Relaxed structures from a DFT study of AlMe3 adsorbed on fluorinated anatase TiO2(101), with 5.2 terminal F and 5.2 bridging F per nm²

They can include metastable forms and reference structures, such as a clean host or a free molecule. Learned potentials proposed many of the starting structures, and made any amorphous part.

A slab (AlC3F24H9O84Ti48), relaxed in r2SCAN+rVV10 with the first 42 atoms held:
169
Lattice="11.3252 0 0 0 10.2475 0 0 0 36" pbc="T T F"
F 3.767 3.546 5.002
F 7.538 3.544 5.002
F 11.314 3.545 5
F 1.879 8.669 5.002
F 5.65 8.667 5.001
F 9.429 8.669 5.001
F 3.764 1.224 6.089
F 7.542 1.224 6.09
F 11.317 1.224 6.089
F 1.877 6.347 6.089
F 5.652 6.347 6.089
F 9.429 6.348 6.089
Ti 3.766 3.128 6.697
Ti 7.542 3.128 6.697
Ti 11.317 3.127 6.695
Ti 1.878 8.25 6.697
Ti 5.652 8.25 6.696
Ti 9.428 8.251 6.696
O 1.878 3.411 6.979
O 5.653 3.412 6.982
O 9.428 3.411 6.98
O 3.765 8.535 6.982
O 7.541 8.535 6.98
O 11.316 8.536 6.98
O 3.765 4.921 7.495
O 7.541 4.921 7.494
O 11.316 4.92 7.494
O 1.878 10.044 7.495
O 5.653 10.044 7.493
O 9.428 10.045 7.494
Ti 3.766 0.142 7.724
Ti 7.541 0.141 7.724
Ti 11.317 0.142 7.724
Ti 1.879 5.265 7.725
Ti 5.654 5.265 7.725
Ti 9.43 5.266 7.725
O 3.767 1.957 8.402
O 7.542 1.957 8.403
O 11.316 1.958 8.403
O 1.879 7.081 8.402
O 5.655 7.081 8.403
O 9.43 7.081 8.403
O 1.878 4.924 9.57
O 5.654 4.924 9.57
O 9.429 4.924 9.57
O 3.767 10.048 9.569
O 7.541 10.048 9.569
O 11.316 10.048 9.569
Ti 3.766 1.676 10.265
Ti 7.543 1.677 10.265
Ti 11.317 1.676 10.265
Ti 1.878 6.8 10.265
Ti 5.654 6.805 10.267
Ti 9.43 6.8 10.266
O 1.879 2.022 10.465
O 5.654 2.023 10.465
O 9.429 2.022 10.466
O 3.767 7.145 10.466
O 7.542 7.145 10.466
O 11.317 7.145 10.467
O 3.767 3.507 11.033
O 7.541 3.507 11.033
O 11.317 3.507 11.034
O 1.879 8.632 11.031
O 5.654 8.632 11.031
O 9.43 8.632 11.031
Ti 1.879 3.857 11.22
Ti 5.654 3.859 11.206
Ti 9.43 3.856 11.219
Ti 3.765 8.981 11.218
Ti 7.543 8.981 11.218
Ti 11.317 8.981 11.22
O 3.765 0.589 11.908
O 7.544 0.589 11.908
O 11.318 0.59 11.908
O 1.88 5.713 11.909
O 5.655 5.713 11.91
O 9.43 5.713 11.909
O 1.879 3.556 13.101
O 5.655 3.554 13.097
O 9.429 3.555 13.101
O 3.767 8.678 13.099
O 7.542 8.678 13.099
O 11.317 8.68 13.1
Ti 3.764 0.285 13.775
Ti 7.546 0.285 13.775
Ti 11.317 0.285 13.776
Ti 1.879 5.41 13.775
Ti 5.655 5.42 13.777
Ti 9.432 5.41 13.775
O 1.879 0.639 13.973
O 5.655 0.639 13.968
O 9.431 0.64 13.972
O 3.767 5.762 13.978
O 7.543 5.762 13.977
O 11.318 5.761 13.976
O 3.768 2.12 14.547
O 1.879 7.245 14.546
O 9.431 7.245 14.546
O 7.542 2.119 14.551
O 11.318 2.12 14.552
O 5.655 7.244 14.55
Ti 1.879 2.463 14.745
Ti 5.655 2.469 14.702
Ti 9.432 2.463 14.745
Ti 3.764 7.586 14.746
Ti 7.547 7.586 14.743
Ti 11.318 7.586 14.749
O 1.881 4.35 15.437
O 5.655 4.342 15.433
O 9.431 4.35 15.436
O 3.762 9.473 15.433
O 7.551 9.472 15.432
O 11.316 9.471 15.435
O 1.883 2.193 16.619
O 5.649 2.178 16.608
O 9.432 2.194 16.619
O 3.76 7.317 16.617
O 7.549 7.317 16.617
O 11.318 7.314 16.618
Ti 1.878 4.029 17.264
Ti 9.434 4.03 17.262
Ti 5.654 4.062 17.267
Ti 3.757 9.152 17.261
Ti 7.553 9.151 17.26
Ti 11.317 9.152 17.263
O 3.766 4.366 17.522
O 7.545 4.37 17.514
O 11.318 4.37 17.518
O 1.88 9.491 17.512
O 5.656 9.512 17.477
O 9.431 9.489 17.516
O 7.545 0.756 18.039
O 11.318 0.752 18.04
O 1.882 5.881 18.048
O 5.655 5.879 18.02
O 9.43 5.883 18.046
O 3.767 0.752 18.05
Ti 5.658 1.074 18.186
Ti 1.876 1.04 18.328
Ti 9.435 1.041 18.328
Ti 3.759 6.162 18.334
Ti 7.552 6.162 18.326
Ti 11.319 6.161 18.336
F 1.875 2.938 18.919
F 5.667 2.937 18.898
F 9.428 2.941 18.918
F 3.791 8.069 18.916
F 7.519 8.068 18.916
F 11.321 8.062 18.919
F 1.874 0.608 20.025
F 5.664 0.613 20.009
F 9.429 0.617 20.026
F 3.788 5.748 20.029
F 7.524 5.742 20.023
F 11.315 5.736 20.03
H 3.48 2.5 21.237
H 3.391 9.327 21.572
H 4.977 3.327 21.661
Al 5.277 0.766 21.846
H 4.925 8.438 21.771
C 4.337 2.479 21.918
C 4.335 9.286 22.123
H 7.675 1.581 22.198
H 7.644 10.037 22.261
C 7.145 0.705 22.579
H 3.94 2.675 22.919
H 4.121 9.146 23.184
H 7.091 0.744 23.668

A slab (AlC3F24H9O84Ti48), relaxed in r2SCAN+rVV10 with the first 42 atoms held:
169
Lattice="11.3252 0 0 0 10.2475 0 0 0 36" pbc="T T F"
F 3.767 3.546 5.002
F 7.538 3.544 5.002
F 11.314 3.545 5
F 1.879 8.669 5.002
F 5.65 8.667 5.001
F 9.429 8.669 5.001
F 3.764 1.224 6.089
F 7.542 1.224 6.09
F 11.317 1.224 6.089
F 1.877 6.347 6.089
F 5.652 6.347 6.089
F 9.429 6.348 6.089
Ti 3.766 3.128 6.697
Ti 7.542 3.128 6.697
Ti 11.317 3.127 6.695
Ti 1.878 8.25 6.697
Ti 5.652 8.25 6.696
Ti 9.428 8.251 6.696
O 1.878 3.411 6.979
O 5.653 3.412 6.982
O 9.428 3.411 6.98
O 3.765 8.535 6.982
O 7.541 8.535 6.98
O 11.316 8.536 6.98
O 3.765 4.921 7.495
O 7.541 4.921 7.494
O 11.316 4.92 7.494
O 1.878 10.044 7.495
O 5.653 10.044 7.493
O 9.428 10.045 7.494
Ti 3.766 0.142 7.724
Ti 7.541 0.141 7.724
Ti 11.317 0.142 7.724
Ti 1.879 5.265 7.725
Ti 5.654 5.265 7.725
Ti 9.43 5.266 7.725
O 3.767 1.957 8.402
O 7.542 1.957 8.403
O 11.316 1.958 8.403
O 1.879 7.081 8.402
O 5.655 7.081 8.403
O 9.43 7.081 8.403
O 1.878 4.924 9.57
O 5.653 4.924 9.57
O 9.429 4.924 9.57
O 3.766 10.048 9.569
O 7.54 10.048 9.569
O 11.316 10.048 9.569
Ti 3.767 1.677 10.265
Ti 7.541 1.676 10.265
Ti 11.315 1.676 10.265
Ti 1.879 6.805 10.267
Ti 5.655 6.8 10.265
Ti 9.428 6.8 10.266
O 1.879 2.023 10.464
O 5.654 2.022 10.465
O 9.429 2.022 10.466
O 3.767 7.145 10.466
O 7.542 7.145 10.467
O 11.316 7.145 10.466
O 3.766 3.507 11.033
O 7.541 3.507 11.034
O 11.317 3.507 11.033
O 1.879 8.632 11.03
O 5.654 8.632 11.032
O 9.429 8.632 11.031
Ti 1.878 3.859 11.206
Ti 5.654 3.856 11.219
Ti 9.428 3.856 11.219
Ti 3.768 8.981 11.218
Ti 7.541 8.981 11.22
Ti 11.315 8.981 11.218
O 3.768 0.589 11.908
O 7.542 0.589 11.908
O 11.315 0.589 11.908
O 1.879 5.713 11.91
O 5.654 5.713 11.909
O 9.43 5.713 11.909
O 1.879 3.554 13.097
O 5.653 3.555 13.101
O 9.428 3.556 13.101
O 3.765 8.678 13.099
O 7.542 8.679 13.1
O 11.316 8.678 13.099
Ti 3.77 0.285 13.775
Ti 7.541 0.285 13.776
Ti 11.313 0.285 13.774
Ti 1.879 5.42 13.777
Ti 5.656 5.41 13.775
Ti 9.428 5.41 13.775
O 1.879 0.639 13.968
O 5.655 0.64 13.972
O 9.428 0.639 13.973
O 3.767 5.761 13.977
O 7.542 5.761 13.976
O 11.316 5.762 13.977
O 11.317 2.12 14.547
O 5.655 7.245 14.545
O 9.428 7.245 14.546
O 3.765 2.119 14.551
O 7.542 2.12 14.553
O 1.879 7.244 14.55
Ti 1.879 2.469 14.702
Ti 5.656 2.463 14.745
Ti 9.428 2.463 14.745
Ti 3.771 7.586 14.743
Ti 7.542 7.586 14.748
Ti 11.313 7.586 14.746
O 1.879 4.342 15.433
O 5.655 4.35 15.435
O 9.43 4.349 15.437
O 3.775 9.472 15.431
O 7.54 9.471 15.435
O 11.31 9.473 15.433
O 1.871 2.177 16.608
O 5.655 2.194 16.619
O 9.432 2.193 16.619
O 3.773 7.317 16.617
O 7.542 7.314 16.617
O 11.309 7.317 16.617
Ti 5.657 4.03 17.262
Ti 9.427 4.03 17.264
Ti 1.878 4.062 17.266
Ti 3.776 9.151 17.26
Ti 7.54 9.152 17.263
Ti 11.305 9.152 17.261
O 3.769 4.37 17.514
O 7.542 4.37 17.518
O 11.315 4.366 17.522
O 1.88 9.512 17.477
O 5.654 9.489 17.516
O 9.428 9.491 17.512
O 3.768 0.756 18.039
O 7.54 0.752 18.039
O 1.878 5.878 18.02
O 5.653 5.883 18.046
O 9.43 5.881 18.048
O 11.315 0.752 18.051
Ti 1.882 1.074 18.186
Ti 5.658 1.041 18.328
Ti 9.425 1.04 18.327
Ti 3.776 6.162 18.326
Ti 7.542 6.161 18.336
Ti 11.308 6.162 18.333
F 1.891 2.937 18.898
F 5.652 2.941 18.918
F 9.423 2.938 18.919
F 0.015 8.069 18.915
F 3.743 8.068 18.916
F 7.544 8.062 18.919
F 1.886 0.613 20.01
F 5.651 0.617 20.026
F 9.419 0.609 20.025
F 0.011 5.748 20.029
F 3.748 5.742 20.023
F 7.538 5.735 20.029
H 11.028 2.517 21.209
H 10.914 9.347 21.552
H 1.198 3.334 21.656
Al 1.484 0.772 21.842
H 1.114 8.447 21.779
C 0.55 2.489 21.903
C 0.524 9.3 22.116
H 3.885 1.566 22.222
H 3.839 10.023 22.279
C 3.342 0.694 22.593
H 0.14 2.686 22.898
H 0.295 9.172 23.177
H 3.28 0.729 23.682

A slab (AlC3F24H9O84Ti48), relaxed in r2SCAN+rVV10 with the first 42 atoms held:
169
Lattice="11.3252 0 0 0 10.2475 0 0 0 36" pbc="T T F"
F 3.767 3.546 5.002
F 7.538 3.544 5.002
F 11.314 3.545 5
F 1.879 8.669 5.002
F 5.65 8.667 5.001
F 9.429 8.669 5.001
F 3.764 1.224 6.089
F 7.542 1.224 6.09
F 11.317 1.224 6.089
F 1.877 6.347 6.089
F 5.652 6.347 6.089
F 9.429 6.348 6.089
Ti 3.766 3.128 6.697
Ti 7.542 3.128 6.697
Ti 11.317 3.127 6.695
Ti 1.878 8.25 6.697
Ti 5.652 8.25 6.696
Ti 9.428 8.251 6.696
O 1.878 3.411 6.979
O 5.653 3.412 6.982
O 9.428 3.411 6.98
O 3.765 8.535 6.982
O 7.541 8.535 6.98
O 11.316 8.536 6.98
O 3.765 4.921 7.495
O 7.541 4.921 7.494
O 11.316 4.92 7.494
O 1.878 10.044 7.495
O 5.653 10.044 7.493
O 9.428 10.045 7.494
Ti 3.766 0.142 7.724
Ti 7.541 0.141 7.724
Ti 11.317 0.142 7.724
Ti 1.879 5.265 7.725
Ti 5.654 5.265 7.725
Ti 9.43 5.266 7.725
O 3.767 1.957 8.402
O 7.542 1.957 8.403
O 11.316 1.958 8.403
O 1.879 7.081 8.402
O 5.655 7.081 8.403
O 9.43 7.081 8.403
O 1.878 4.924 9.57
O 5.653 4.924 9.57
O 9.429 4.924 9.57
O 3.766 10.048 9.569
O 7.54 10.047 9.569
O 11.316 10.049 9.569
Ti 3.764 1.676 10.265
Ti 7.542 1.676 10.265
Ti 11.316 1.676 10.265
Ti 1.878 6.8 10.265
Ti 5.654 6.805 10.267
Ti 9.429 6.8 10.266
O 1.878 2.022 10.465
O 5.653 2.022 10.465
O 9.428 2.022 10.466
O 3.766 7.146 10.466
O 7.541 7.145 10.466
O 11.316 7.145 10.466
O 3.766 3.507 11.033
O 7.54 3.507 11.033
O 11.316 3.507 11.035
O 1.878 8.632 11.031
O 5.653 8.632 11.033
O 9.428 8.632 11.032
Ti 1.878 3.857 11.219
Ti 5.653 3.858 11.206
Ti 9.429 3.857 11.219
Ti 3.764 8.981 11.218
Ti 7.543 8.981 11.218
Ti 11.316 8.981 11.22
O 3.763 0.589 11.908
O 7.543 0.589 11.908
O 11.316 0.59 11.908
O 1.88 5.714 11.909
O 5.653 5.713 11.91
O 9.427 5.713 11.909
O 1.879 3.556 13.101
O 5.653 3.553 13.097
O 9.427 3.556 13.102
O 3.765 8.679 13.1
O 7.541 8.678 13.101
O 11.316 8.679 13.099
Ti 3.762 0.285 13.775
Ti 7.544 0.285 13.775
Ti 11.316 0.285 13.775
Ti 1.877 5.41 13.775
Ti 5.653 5.42 13.776
Ti 9.429 5.41 13.775
O 1.878 0.639 13.974
O 5.653 0.641 13.966
O 9.428 0.639 13.974
O 3.766 5.762 13.978
O 7.541 5.762 13.978
O 11.316 5.761 13.975
O 1.878 7.245 14.547
O 9.428 7.245 14.547
O 3.766 2.12 14.551
O 7.54 2.12 14.551
O 11.316 2.12 14.552
O 5.653 7.244 14.55
Ti 1.876 2.463 14.744
Ti 5.653 2.468 14.703
Ti 9.429 2.463 14.744
Ti 3.762 7.587 14.745
Ti 7.544 7.587 14.745
Ti 11.316 7.585 14.748
O 5.653 4.34 15.43
O 1.875 4.35 15.437
O 9.431 4.35 15.437
O 3.765 9.474 15.435
O 7.54 9.474 15.435
O 11.315 9.47 15.433
O 1.878 2.194 16.618
O 5.653 2.177 16.613
O 9.426 2.193 16.618
O 3.76 7.318 16.618
O 7.546 7.318 16.619
O 11.315 7.313 16.617
Ti 1.874 4.028 17.262
Ti 9.431 4.028 17.262
Ti 5.653 4.068 17.263
Ti 3.755 9.151 17.263
Ti 7.55 9.151 17.263
Ti 11.315 9.153 17.261
O 3.762 4.37 17.514
O 7.544 4.37 17.513
O 11.315 4.368 17.523
O 1.879 9.491 17.507
O 5.653 9.514 17.494
O 9.426 9.491 17.508
O 11.315 0.754 18.028
O 1.878 5.882 18.047
O 5.653 5.88 18.018
O 9.428 5.882 18.047
O 3.763 0.755 18.054
O 7.541 0.754 18.058
Ti 5.652 1.078 18.191
Ti 1.872 1.04 18.328
Ti 9.433 1.04 18.328
Ti 3.755 6.162 18.328
Ti 7.551 6.162 18.328
Ti 11.316 6.163 18.335
F 1.881 2.934 18.92
F 9.423 2.934 18.921
F 5.655 2.956 18.894
F 3.781 8.065 18.918
F 7.524 8.065 18.919
F 11.315 8.066 18.916
F 1.849 0.589 20.019
F 9.459 0.59 20.02
F 5.645 0.688 20.036
F 3.785 5.734 20.023
F 7.52 5.733 20.023
F 11.316 5.741 20.03
H 4.068 3.201 21.096
H 7.235 3.18 21.137
H 3.135 1.805 21.731
H 8.136 1.753 21.747
Al 5.63 1.253 21.838
C 4.016 2.435 21.871
C 7.268 2.399 21.898
H 4.713 9.191 22.485
H 6.473 9.169 22.512
H 3.969 2.922 22.847
C 5.597 9.779 22.753
H 7.324 2.865 22.883
H 5.582 9.895 23.841

A slab (AlC3F24H9O84Ti48), relaxed in r2SCAN+rVV10 with the first 42 atoms held:
169
Lattice="11.3252 0 0 0 10.2475 0 0 0 36" pbc="T T F"
F 3.767 3.546 5.002
F 7.538 3.544 5.002
F 11.314 3.545 5
F 1.879 8.669 5.002
F 5.65 8.667 5.001
F 9.429 8.669 5.001
F 3.764 1.224 6.089
F 7.542 1.224 6.09
F 11.317 1.224 6.089
F 1.877 6.347 6.089
F 5.652 6.347 6.089
F 9.429 6.348 6.089
Ti 3.766 3.128 6.697
Ti 7.542 3.128 6.697
Ti 11.317 3.127 6.695
Ti 1.878 8.25 6.697
Ti 5.652 8.25 6.696
Ti 9.428 8.251 6.696
O 1.878 3.411 6.979
O 5.653 3.412 6.982
O 9.428 3.411 6.98
O 3.765 8.535 6.982
O 7.541 8.535 6.98
O 11.316 8.536 6.98
O 3.765 4.921 7.495
O 7.541 4.921 7.494
O 11.316 4.92 7.494
O 1.878 10.044 7.495
O 5.653 10.044 7.493
O 9.428 10.045 7.494
Ti 3.766 0.142 7.724
Ti 7.541 0.141 7.724
Ti 11.317 0.142 7.724
Ti 1.879 5.265 7.725
Ti 5.654 5.265 7.725
Ti 9.43 5.266 7.725
O 3.767 1.957 8.402
O 7.542 1.957 8.403
O 11.316 1.958 8.403
O 1.879 7.081 8.402
O 5.655 7.081 8.403
O 9.43 7.081 8.403
O 1.878 4.924 9.57
O 5.653 4.924 9.57
O 9.429 4.924 9.57
O 3.766 10.048 9.569
O 7.54 10.048 9.569
O 11.316 10.048 9.569
Ti 3.767 1.676 10.265
Ti 7.541 1.676 10.265
Ti 11.315 1.676 10.265
Ti 1.879 6.805 10.267
Ti 5.655 6.8 10.265
Ti 9.428 6.8 10.266
O 1.879 2.022 10.464
O 5.654 2.022 10.465
O 9.429 2.022 10.466
O 3.767 7.145 10.466
O 7.542 7.144 10.467
O 11.316 7.145 10.466
O 3.766 3.507 11.033
O 7.541 3.507 11.034
O 11.317 3.507 11.033
O 1.879 8.632 11.03
O 5.654 8.631 11.031
O 9.429 8.631 11.031
Ti 1.879 3.859 11.206
Ti 5.654 3.856 11.219
Ti 9.428 3.856 11.219
Ti 3.768 8.98 11.217
Ti 7.542 8.981 11.22
Ti 11.315 8.98 11.218
O 3.768 0.589 11.908
O 7.542 0.589 11.908
O 11.315 0.589 11.908
O 1.879 5.713 11.91
O 5.654 5.713 11.909
O 9.43 5.713 11.909
O 1.879 3.553 13.097
O 5.653 3.555 13.101
O 9.428 3.555 13.101
O 3.765 8.678 13.098
O 7.542 8.679 13.1
O 11.317 8.678 13.099
Ti 3.77 0.285 13.774
Ti 7.541 0.285 13.776
Ti 11.313 0.284 13.774
Ti 1.879 5.419 13.777
Ti 5.656 5.409 13.775
Ti 9.428 5.409 13.775
O 1.879 0.639 13.968
O 5.655 0.64 13.972
O 9.428 0.639 13.973
O 3.767 5.761 13.977
O 7.542 5.76 13.976
O 11.316 5.761 13.978
O 11.317 2.119 14.547
O 1.879 7.244 14.55
O 5.655 7.245 14.545
O 9.428 7.245 14.546
O 3.765 2.119 14.551
O 7.542 2.12 14.553
Ti 1.879 2.469 14.702
Ti 5.656 2.462 14.745
Ti 9.428 2.462 14.745
Ti 3.771 7.586 14.743
Ti 7.542 7.585 14.748
Ti 11.313 7.586 14.745
O 1.879 4.341 15.433
O 5.654 4.349 15.436
O 9.43 4.349 15.437
O 3.775 9.471 15.431
O 7.54 9.471 15.435
O 11.31 9.472 15.433
O 1.871 2.176 16.608
O 5.655 2.194 16.618
O 9.432 2.192 16.619
O 3.773 7.316 16.616
O 7.542 7.313 16.617
O 11.308 7.316 16.617
Ti 5.657 4.029 17.262
Ti 9.427 4.029 17.264
Ti 1.878 4.06 17.267
Ti 3.776 9.15 17.259
Ti 7.54 9.151 17.263
Ti 11.305 9.151 17.261
O 3.768 4.369 17.515
O 7.542 4.37 17.518
O 11.315 4.365 17.522
O 1.88 9.511 17.475
O 5.654 9.488 17.516
O 9.428 9.49 17.512
O 3.768 0.755 18.038
O 7.541 0.752 18.039
O 1.878 5.877 18.02
O 5.653 5.882 18.045
O 9.431 5.88 18.048
O 11.315 0.751 18.052
Ti 1.882 1.073 18.186
Ti 5.658 1.04 18.328
Ti 9.425 1.04 18.327
Ti 3.775 6.161 18.325
Ti 7.542 6.16 18.335
Ti 11.308 6.161 18.333
F 1.891 2.934 18.899
F 5.652 2.94 18.918
F 9.424 2.938 18.919
F 0.015 8.068 18.915
F 3.742 8.067 18.916
F 7.544 8.062 18.919
F 1.888 0.605 20.008
F 5.651 0.616 20.026
F 9.418 0.61 20.025
F 0.012 5.747 20.028
F 3.748 5.742 20.023
F 7.538 5.735 20.029
H 11.04 2.503 21.229
H 10.896 9.34 21.529
H 1.218 3.306 21.674
H 1.088 8.421 21.747
Al 1.485 0.742 21.842
C 0.564 2.464 21.919
C 0.505 9.276 22.094
H 3.896 1.495 22.237
H 3.824 9.954 22.271
C 3.339 0.627 22.596
H 0.159 2.659 22.917
H 0.275 9.139 23.153
H 3.276 0.649 23.686

A slab (AlC3F24H9O84Ti48), relaxed in r2SCAN+rVV10 with the first 42 atoms held:
169
Lattice="11.3252 0 0 0 10.2475 0 0 0 36" pbc="T T F"
F 3.767 3.546 5.002
F 7.538 3.544 5.002
F 11.314 3.545 5
F 1.879 8.669 5.002
F 5.65 8.667 5.001
F 9.429 8.669 5.001
F 3.764 1.224 6.089
F 7.542 1.224 6.09
F 11.317 1.224 6.089
F 1.877 6.347 6.089
F 5.652 6.347 6.089
F 9.429 6.348 6.089
Ti 3.766 3.128 6.697
Ti 7.542 3.128 6.697
Ti 11.317 3.127 6.695
Ti 1.878 8.25 6.697
Ti 5.652 8.25 6.696
Ti 9.428 8.251 6.696
O 1.878 3.411 6.979
O 5.653 3.412 6.982
O 9.428 3.411 6.98
O 3.765 8.535 6.982
O 7.541 8.535 6.98
O 11.316 8.536 6.98
O 3.765 4.921 7.495
O 7.541 4.921 7.494
O 11.316 4.92 7.494
O 1.878 10.044 7.495
O 5.653 10.044 7.493
O 9.428 10.045 7.494
Ti 3.766 0.142 7.724
Ti 7.541 0.141 7.724
Ti 11.317 0.142 7.724
Ti 1.879 5.265 7.725
Ti 5.654 5.265 7.725
Ti 9.43 5.266 7.725
O 3.767 1.957 8.402
O 7.542 1.957 8.403
O 11.316 1.958 8.403
O 1.879 7.081 8.402
O 5.655 7.081 8.403
O 9.43 7.081 8.403
O 1.878 4.925 9.568
O 5.654 4.925 9.568
O 9.429 4.925 9.568
O 3.767 10.048 9.568
O 7.541 10.048 9.568
O 11.316 10.048 9.568
Ti 3.767 1.676 10.265
Ti 7.542 1.676 10.264
Ti 11.316 1.676 10.264
Ti 1.879 6.8 10.264
Ti 5.654 6.8 10.265
Ti 9.429 6.8 10.265
O 1.879 2.019 10.468
O 5.654 2.019 10.468
O 9.429 2.019 10.469
O 3.766 7.144 10.467
O 7.542 7.143 10.468
O 11.317 7.144 10.467
O 3.767 3.508 11.025
O 7.542 3.508 11.026
O 11.316 3.508 11.026
O 1.879 8.632 11.026
O 5.654 8.632 11.027
O 9.429 8.632 11.027
Ti 1.879 3.853 11.22
Ti 5.654 3.855 11.222
Ti 9.429 3.854 11.222
Ti 3.767 8.979 11.22
Ti 7.542 8.979 11.222
Ti 11.316 8.979 11.22
O 3.767 0.588 11.907
O 7.542 0.588 11.908
O 11.317 0.588 11.907
O 1.879 5.713 11.906
O 5.654 5.712 11.907
O 9.429 5.712 11.907
O 1.879 3.555 13.094
O 5.654 3.555 13.096
O 9.43 3.555 13.096
O 3.767 8.678 13.096
O 7.542 8.678 13.096
O 11.317 8.678 13.096
Ti 3.768 0.286 13.774
Ti 7.542 0.285 13.775
Ti 11.316 0.286 13.775
Ti 1.879 5.411 13.771
Ti 5.654 5.41 13.774
Ti 9.429 5.41 13.774
O 1.879 0.633 13.976
O 5.655 0.634 13.977
O 9.429 0.634 13.977
O 3.766 5.759 13.976
O 7.542 5.758 13.977
O 11.317 5.759 13.976
O 3.767 2.121 14.537
O 7.542 2.121 14.54
O 11.317 2.121 14.537
O 1.879 7.245 14.541
O 5.654 7.245 14.54
O 9.429 7.245 14.54
Ti 1.879 2.457 14.746
Ti 5.654 2.459 14.749
Ti 9.429 2.458 14.749
Ti 3.767 7.584 14.746
Ti 7.542 7.582 14.75
Ti 11.316 7.584 14.747
O 1.879 4.346 15.427
O 5.653 4.347 15.431
O 9.43 4.347 15.431
O 3.767 9.471 15.431
O 7.542 9.469 15.431
O 11.317 9.471 15.432
O 1.88 2.189 16.61
O 5.652 2.191 16.61
O 9.434 2.19 16.61
O 3.769 7.315 16.611
O 7.542 7.313 16.612
O 11.314 7.314 16.612
Ti 1.879 4.033 17.253
Ti 5.656 4.03 17.26
Ti 9.428 4.03 17.26
Ti 3.768 9.16 17.262
Ti 7.541 9.157 17.262
Ti 11.315 9.158 17.263
O 3.768 4.359 17.517
O 7.542 4.372 17.506
O 11.315 4.361 17.516
O 1.879 9.493 17.512
O 5.654 9.489 17.514
O 9.43 9.489 17.513
O 3.769 0.757 18.035
O 7.542 0.754 18.03
O 11.316 0.755 18.041
O 1.879 5.878 18.012
O 5.652 5.877 18.04
O 9.433 5.876 18.045
Ti 1.878 1.032 18.329
Ti 5.655 1.033 18.336
Ti 9.427 1.032 18.336
Ti 3.767 6.16 18.315
Ti 7.542 6.158 18.329
Ti 11.318 6.159 18.318
F 1.873 2.942 18.91
F 5.677 2.935 18.909
F 9.404 2.935 18.909
F 3.765 8.062 18.908
F 7.542 8.062 18.91
F 11.317 8.06 18.909
F 1.889 0.595 20.02
F 5.66 0.596 20.024
F 9.418 0.594 20.024
F 0.039 5.731 20.018
F 3.73 5.739 20.016
F 7.539 5.734 20.023
H 3.84 3.073 20.715
H 11.141 3.083 20.732
C 0.151 2.846 21.747
H 0.244 1.759 21.806
C 3.553 2.918 21.761
H 3.523 1.837 21.921
Al 1.832 3.782 22.113
H 10.67 3.162 22.412
H 4.365 3.333 22.363
H 2.547 6.223 22.453
H 0.816 6.053 22.801
C 1.791 5.573 22.9
H 2.023 5.513 23.969
